Relaxed crystal structures

EuTl3 (Pm-3m), relaxed in PBE:
{"group": "Pm-3m", "cell": {"a": 4.907}, "sites": [["Eu", "1a", 0, 0, 0], ["Tl", "3c", 0, 0.5, 0.5]]}

EuPd3 (Pm-3m), relaxed in PBE:
{"group": "Pm-3m", "cell": {"a": 4.185}, "sites": [["Eu", "1a", 0, 0, 0], ["Pd", "3c", 0, 0.5, 0.5]]}

HfPt3 (P63/mmc), no spin, relaxed in PBE:
{"group": "P6_3/mmc", "cell": {"a": 5.708, "c": 9.323}, "sites": [["Hf", "2a", 0, 0, 0], ["Hf", "2c", "1/3", "2/3", 0.25], ["Pt", "6g", 0.5, 0, 0], ["Pt", "6h", 0.8304, 0.6608, 0.25]]}
